Relaxed point defects in Fe10Si6B (P-31m)

Each is one defect in a periodic cell, named by the atoms that it adds and removes. Nearby atoms may have rearranged, and its site needn't be the most stable one. Unless it was free, the lattice is the bulk crystal's, which may come from another functional.

One interstitial H atom (B2Fe20HSi12, net moment 33.2 μB), relaxed in r2SCAN with the lattice free:
35
Lattice="3.3701 5.8358 -0.0003 3.3701 -5.8358 -0.0003 0.0007 0 -9.3391" pbc="T T T"
Fe 2.571 -4.433 -8.158
Si 1.364 -2.346 -8.165
Fe 1.618 0.001 -8.151
Si 4.042 0.001 -8.16
Si 1.364 2.348 -8.165
Fe 2.571 4.435 -8.158
Fe 3.379 -1.945 -7
H 0.145 0.001 -6.988
Fe 3.379 1.947 -7
Si 2.024 -3.489 -5.837
Fe 0.815 -1.391 -5.849
Si 2.723 0.001 -5.832
Fe 5.127 0.001 -5.839
Fe 0.815 1.393 -5.849
Si 2.024 3.491 -5.837
Fe 3.378 -1.946 -4.657
Fe 3.378 1.948 -4.657
B 0.007 0.001 -4.615
Fe 2.555 -4.411 -3.468
Si 1.351 -2.325 -3.496
Fe 1.652 0.001 -3.467
Si 4.06 0.001 -3.495
Si 1.351 2.327 -3.496
Fe 2.555 4.413 -3.468
Fe 3.378 -1.944 -2.33
Fe 3.378 1.946 -2.33
Si 2.034 -3.508 -1.166
Fe 0.829 -1.423 -1.193
Si 2.694 0.001 -1.166
Fe 5.103 0.001 -1.191
Fe 0.829 1.424 -1.193
Si 2.034 3.51 -1.166
Fe 3.377 -1.943 -0.004
B 0.007 0.001 -0.043
Fe 3.377 1.945 -0.004
